Relaxed surfaces of TaNb2C3 (Immm)

Miller indices refer to the conventional cell with roughly a = 3.2 Å, b = 4.5 Å, c = 9.5 Å. A slab's termination, or an adsorbate's site, needn't be the most stable one. Unless it was free, the lattice is the bulk crystal's, which may come from another functional.

A (103) slab (12 C, 8 Nb and 4 Ta atoms), relaxed in RPBE:
24
Lattice="4.5043 0 0 -2.2521 6.7496 0 0 0 21.6826" pbc="T T F"
C 0 2.233 7.41
C 2.252 4.505 7.441
C 0 6.744 7.407
Nb 2.252 2.243 7.615
Nb 0 4.496 7.609
Ta 2.252 6.743 7.599
C 2.252 6.72 9.647
C 2.252 2.267 9.686
C 0 4.499 9.66
Nb 2.252 0.032 9.788
Nb 0 2.221 9.787
Ta 2.252 4.486 9.78
Ta 2.252 2.258 11.902
Nb 0 4.522 11.896
Nb 2.252 6.711 11.895
C 2.252 0.024 12.035
C 0 2.244 12.022
C 2.252 4.476 11.997
Ta 2.252 0 14.083
Nb 0 2.247 14.073
Nb 2.252 4.5 14.068
C 2.252 2.238 14.242
C 0 4.511 14.273
C -2.252 6.749 14.276

A (103) slab with O added as an adsorbate (24 C, 16 Nb, 1 O and 8 Ta atoms), relaxed in RPBE with the first 24 atoms held:
49
Lattice="2.2521 6.7496 0 -9.0086 0 0 0 0 21.6826" pbc="T T F"
C -4.504 2.233 6.16
C 0 2.233 6.16
C -6.756 4.505 6.191
C -2.252 4.505 6.191
C -4.504 6.744 6.157
C 0 6.744 6.157
Ta -6.756 6.743 6.349
Ta -2.252 6.743 6.349
Nb -6.756 2.243 6.365
Nb -2.252 2.243 6.365
Nb -4.504 4.496 6.359
Nb 0 4.496 6.359
C -6.756 2.267 8.436
C -2.252 2.267 8.436
C -4.504 4.499 8.41
C 0 4.499 8.41
C -6.756 6.72 8.397
C -2.252 6.72 8.397
Nb -6.756 0.032 8.538
Nb -2.252 0.032 8.538
Nb -4.504 2.221 8.537
Nb 0 2.221 8.537
Ta -6.756 4.486 8.53
Ta -2.252 4.486 8.53
Nb -4.501 4.53 10.644
Ta -6.762 2.239 10.65
Ta -2.25 2.176 10.668
C -6.757 4.475 10.749
Nb 0 4.595 10.662
Nb -2.184 6.742 10.651
Nb 2.183 6.718 10.653
C -6.758 0.018 10.772
C -2.252 0.019 10.785
C -4.505 2.255 10.775
C 0 2.255 10.774
C -2.252 4.476 10.75
Nb -4.501 2.248 12.832
Nb -0.005 2.246 12.829
Nb -6.76 4.502 12.823
Nb -2.25 4.504 12.82
Ta -4.506 6.749 12.822
C -6.758 2.239 12.973
C -2.253 2.258 12.981
C -4.504 4.511 12.993
C -0.001 4.492 12.998
C -6.737 6.746 13.02
C -2.274 6.747 13.02
Ta 0 6.746 13.45
O -2.252 0.003 15.2

A (103) slab with O added as an adsorbate (24 C, 16 Nb, 1 O and 8 Ta atoms), relaxed in RPBE with the first 24 atoms held:
49
Lattice="2.2521 6.7496 0 -9.0086 0 0 0 0 21.6826" pbc="T T F"
C -4.504 2.233 6.16
C 0 2.233 6.16
C -6.756 4.505 6.191
C -2.252 4.505 6.191
C -4.504 6.744 6.157
C 0 6.744 6.157
Ta -6.756 6.743 6.349
Ta -2.252 6.743 6.349
Nb -6.756 2.243 6.365
Nb -2.252 2.243 6.365
Nb -4.504 4.496 6.359
Nb 0 4.496 6.359
C -6.756 2.267 8.436
C -2.252 2.267 8.436
C -4.504 4.499 8.41
C 0 4.499 8.41
C -6.756 6.72 8.397
C -2.252 6.72 8.397
Nb -6.756 0.032 8.538
Nb -2.252 0.032 8.538
Nb -4.504 2.221 8.537
Nb 0 2.221 8.537
Ta -6.756 4.486 8.53
Ta -2.252 4.486 8.53
Nb -4.568 4.5 10.648
Nb 0.065 4.519 10.65
Nb -2.256 6.712 10.643
Ta -6.757 2.322 10.668
Ta -2.249 2.264 10.651
C -2.252 4.48 10.743
Nb -6.756 6.658 10.653
C -6.758 0.02 10.785
C -2.252 0.02 10.785
C -4.504 2.238 10.776
C 0 2.24 10.777
C -6.757 4.48 10.753
Nb -4.508 2.244 12.833
Nb 0.004 2.253 12.829
Nb -2.254 4.503 12.81
Ta -4.511 6.741 12.834
Ta 0.005 6.745 12.838
C -0.001 0.008 13.011
C -6.757 2.224 12.989
C -2.252 2.237 12.976
C -4.485 4.509 13.016
C -0.019 4.51 13.017
C -2.253 6.745 13.005
Nb -6.757 4.495 13.489
O -6.757 4.479 15.216

A (103) slab (24 C, 16 Nb and 8 Ta atoms), relaxed in RPBE with the first 24 atoms held:
48
Lattice="2.2521 6.7496 0 -9.0086 0 0 0 0 21.6826" pbc="T T F"
C -4.504 2.233 6.16
C 0 2.233 6.16
C -6.756 4.505 6.191
C -2.252 4.505 6.191
C -4.504 6.744 6.157
C 0 6.744 6.157
Ta -6.756 6.743 6.349
Ta -2.252 6.743 6.349
Nb -6.756 2.243 6.365
Nb -2.252 2.243 6.365
Nb -4.504 4.496 6.359
Nb 0 4.496 6.359
C -6.756 2.267 8.436
C -2.252 2.267 8.436
C -4.504 4.499 8.41
C 0 4.499 8.41
C -6.756 6.72 8.397
C -2.252 6.72 8.397
Nb -6.756 0.032 8.538
Nb -2.252 0.032 8.538
Nb -4.504 2.221 8.537
Nb 0 2.221 8.537
Ta -6.756 4.486 8.53
Ta -2.252 4.486 8.53
Ta -6.755 2.257 10.646
Ta -2.253 2.256 10.645
Nb -4.505 4.523 10.639
Nb 0.002 4.525 10.64
Nb -6.757 6.71 10.638
Nb -2.253 6.712 10.638
C -6.756 4.474 10.745
C -2.251 4.475 10.745
C -6.757 0.024 10.782
C -2.253 0.024 10.782
C -4.504 2.245 10.77
C 0 2.244 10.77
Ta -6.756 0 12.829
Ta -2.252 0 12.829
Nb -4.504 2.248 12.819
Nb 0 2.247 12.818
Nb -6.757 4.501 12.813
Nb -2.252 4.501 12.812
C 0 0 13.02
C -6.756 2.238 12.988
C -2.252 2.238 12.987
C -4.504 4.511 13.017
C 0.001 4.512 13.015
C -2.252 6.749 13.021

A (010) slab (12 C, 8 Nb and 4 Ta atoms), relaxed in RPBE:
24
Lattice="3.1833 0 0 0 9.5409 0 0 0 21.6564" pbc="T T F"
C 1.592 1.567 7.408
C 1.592 4.77 7.417
C 1.592 7.974 7.408
Ta 0 0 7.608
Nb 0 3.177 7.594
Nb 0 6.364 7.594
C 0 0 9.667
C 0 3.203 9.651
C 0 6.338 9.651
Nb 1.592 1.617 9.783
Ta 1.592 4.77 9.753
Nb 1.592 7.924 9.783
Ta 0 0 11.903
Nb 0 3.153 11.873
Nb 0 6.388 11.873
C 1.592 1.568 12.005
C 1.592 4.77 11.99
C 1.592 7.973 12.005
Ta 1.592 4.77 14.048
Nb 1.592 1.593 14.063
Nb 1.592 7.948 14.063
C 0 0 14.24
C 0 3.203 14.248
C 0 6.338 14.248

A (010) slab with O added as an adsorbate (24 C, 16 Nb, 1 O and 8 Ta atoms), relaxed in RPBE with the first 24 atoms held:
49
Lattice="6.3665 0 0 0 9.5409 0 0 0 21.6564" pbc="T T F"
C 1.592 1.567 6.158
C 4.775 1.567 6.158
C 1.592 4.77 6.167
C 4.775 4.77 6.167
C 1.592 7.974 6.158
C 4.775 7.974 6.158
Nb 0 3.177 6.344
Nb 3.183 3.177 6.344
Nb 0 6.364 6.344
Nb 3.183 6.364 6.344
Ta 0 0 6.358
Ta 3.183 0 6.358
C 0 0 8.417
C 3.183 0 8.417
C 0 3.203 8.401
C 3.183 3.203 8.401
C 0 6.338 8.401
C 3.183 6.338 8.401
Nb 1.592 1.617 8.533
Nb 4.775 1.617 8.533
Ta 1.592 4.77 8.503
Ta 4.775 4.77 8.503
Nb 1.592 7.924 8.533
Nb 4.775 7.924 8.533
Nb 0.016 3.152 10.627
Nb 3.167 3.152 10.627
Nb 0.056 6.421 10.634
Nb 3.127 6.421 10.634
C 1.592 4.771 10.745
C 4.775 4.77 10.734
Ta 0.058 9.501 10.674
Ta 3.126 9.501 10.674
C 1.592 1.567 10.766
C 4.775 1.561 10.753
C 1.592 7.975 10.777
C 4.775 7.973 10.764
Nb 1.592 1.594 12.837
Nb 4.775 1.594 12.804
Ta 1.592 4.779 12.811
Ta 4.775 4.777 12.787
Nb 4.775 7.951 12.831
C 3.196 0.015 12.984
C 6.354 0.015 12.984
C 3.186 3.204 12.989
C 6.364 3.204 12.989
C 3.193 6.328 12.992
C 6.356 6.328 12.992
Nb 1.592 7.943 13.461
O 1.592 7.951 15.189

A (010) slab (24 C, 16 Nb and 8 Ta atoms), relaxed in RPBE with the first 24 atoms held:
48
Lattice="6.3665 0 0 0 9.5409 0 0 0 21.6564" pbc="T T F"
C 1.592 1.567 6.158
C 4.775 1.567 6.158
C 1.592 4.77 6.167
C 4.775 4.77 6.167
C 1.592 7.974 6.158
C 4.775 7.974 6.158
Nb 0 3.177 6.344
Nb 3.183 3.177 6.344
Nb 0 6.364 6.344
Nb 3.183 6.364 6.344
Ta 0 0 6.358
Ta 3.183 0 6.358
C 0 0 8.417
C 3.183 0 8.417
C 0 3.203 8.401
C 3.183 3.203 8.401
C 0 6.338 8.401
C 3.183 6.338 8.401
Nb 1.592 1.617 8.533
Nb 4.775 1.617 8.533
Ta 1.592 4.77 8.503
Ta 4.775 4.77 8.503
Nb 1.592 7.924 8.533
Nb 4.775 7.924 8.533
Nb 0.015 3.154 10.625
Nb 3.169 3.154 10.625
Nb 0.013 6.387 10.624
Nb 3.17 6.387 10.624
Ta 0.009 0 10.656
Ta 3.174 0 10.656
C 1.592 4.771 10.741
C 4.775 4.77 10.737
C 1.592 1.565 10.756
C 4.775 1.569 10.753
C 1.592 7.975 10.757
C 4.775 7.972 10.753
Nb 1.592 1.594 12.818
Nb 4.775 1.596 12.81
Ta 1.592 4.771 12.803
Ta 4.775 4.77 12.795
Nb 1.592 7.947 12.818
Nb 4.775 7.945 12.81
C 3.184 0 12.987
C 6.365 0 12.987
C 0.001 3.202 13.001
C 3.182 3.202 13.001
C 0.001 6.339 13.001
C 3.183 6.339 13.001
